Relaxed crystal structures

YAuAl (P-62m), no spin, relaxed in r2SCAN:
{"group": "P-62m", "cell": {"a": 7.262, "c": 4.099}, "sites": [["Y", "3f", 0.5853, 0, 0], ["Al", "3g", 0.2387, 0, 0.5], ["Au", "2d", "1/3", "2/3", 0.5], ["Au", "1a", 0, 0, 0]]}

ScAuGa (Pnma), relaxed in r2SCAN:
{"group": "Pnma", "cell": {"a": 6.657, "b": 4.358, "c": 7.567}, "sites": [["Sc", "4c", 0.0021, 0.25, 0.7187], ["Au", "4c", 0.2828, 0.25, 0.4162], ["Ga", "4c", 0.2045, 0.25, 0.0867]]}

ScAuAl (Pnma), no spin, relaxed in r2SCAN:
{"group": "Pnma", "cell": {"a": 6.745, "b": 4.316, "c": 7.612}, "sites": [["Sc", "4c", 0.0079, 0.25, 0.7024], ["Au", "4c", 0.279, 0.25, 0.4062], ["Al", "4c", 0.1786, 0.25, 0.0797]]}

ScAuZn (Cmcm), relaxed in r2SCAN:
{"group": "Cmcm", "cell": {"a": 4.408, "b": 9.114, "c": 5.361}, "sites": [["Sc", "4c", 0, 0.3, 0.25], ["Au", "4c", 0, 0.6095, 0.25], ["Zn", "4a", 0, 0, 0]]}

ScAuIn (P-62m), relaxed in r2SCAN:
{"group": "P-62m", "cell": {"a": 7.625, "c": 3.649}, "sites": [["Sc", "3f", 0.6061, 0, 0], ["In", "3g", 0.2739, 0, 0.5], ["Au", "2d", "1/3", "2/3", 0.5], ["Au", "1a", 0, 0, 0]]}

Sc3Au4Al2 (Amm2), relaxed in r2SCAN:
{"group": "Amm2", "cell": {"a": 3.425, "b": 12.826, "c": 7.568}, "sites": [["Sc", "2a", 0, 0, 0], ["Sc", "4d", 0, 0.1814, 0.3831], ["Au", "2a", 0, 0, 0.616], ["Au", "2b", 0.5, 0, 0.3019], ["Au", "4e", 0.5, 0.1784, 0.071], ["Al", "4e", 0.5, 0.1373, 0.7286]]}

Sc2HfAu4Al2 (Amm2), no spin, relaxed in r2SCAN:
{"group": "Amm2", "cell": {"a": 3.424, "b": 12.799, "c": 7.544}, "sites": [["Hf", "2a", 0, 0, 0], ["Sc", "4d", 0, 0.1815, 0.3891], ["Au", "2a", 0, 0, 0.6161], ["Au", "2b", 0.5, 0, 0.3033], ["Au", "4e", 0.5, 0.1782, 0.076], ["Al", "4e", 0.5, 0.1361, 0.7328]]}

Sc3Au4Ga2 (Amm2), relaxed in r2SCAN:
{"group": "Amm2", "cell": {"a": 3.385, "b": 12.929, "c": 7.553}, "sites": [["Sc", "2a", 0, 0, 0], ["Sc", "4d", 0, 0.1814, 0.3916], ["Au", "2a", 0, 0, 0.6199], ["Au", "2b", 0.5, 0, 0.3052], ["Au", "4e", 0.5, 0.1763, 0.0792], ["Ga", "4e", 0.5, 0.1407, 0.7345]]}

Sc3PtAu3Al2 (Amm2), no spin, relaxed in r2SCAN:
{"group": "Amm2", "cell": {"a": 3.536, "b": 12.48, "c": 7.462}, "sites": [["Sc", "2a", 0, 0, 0], ["Sc", "4d", 0, 0.183, 0.384], ["Pt", "2a", 0, 0, 0.6174], ["Au", "2b", 0.5, 0, 0.3102], ["Au", "4e", 0.5, 0.1786, 0.0711], ["Al", "4e", 0.5, 0.1288, 0.724]]}

Sc2MgAu4Al2 (Amm2), no spin, relaxed in r2SCAN:
{"group": "Amm2", "cell": {"a": 3.391, "b": 12.878, "c": 7.541}, "sites": [["Mg", "2a", 0, 0, 0], ["Sc", "4d", 0, 0.1808, 0.3809], ["Au", "2a", 0, 0, 0.6182], ["Au", "2b", 0.5, 0, 0.2977], ["Au", "4e", 0.5, 0.178, 0.0683], ["Al", "4e", 0.5, 0.1386, 0.7271]]}

Sc2MgAu4Ga2 (Amm2), relaxed in r2SCAN:
{"group": "Amm2", "cell": {"a": 3.374, "b": 12.921, "c": 7.528}, "sites": [["Mg", "2a", 0, 0, 0], ["Sc", "4d", 0, 0.1823, 0.3866], ["Au", "2a", 0, 0, 0.6217], ["Au", "2b", 0.5, 0, 0.3016], ["Au", "4e", 0.5, 0.1742, 0.0731], ["Ga", "4e", 0.5, 0.142, 0.7285]]}
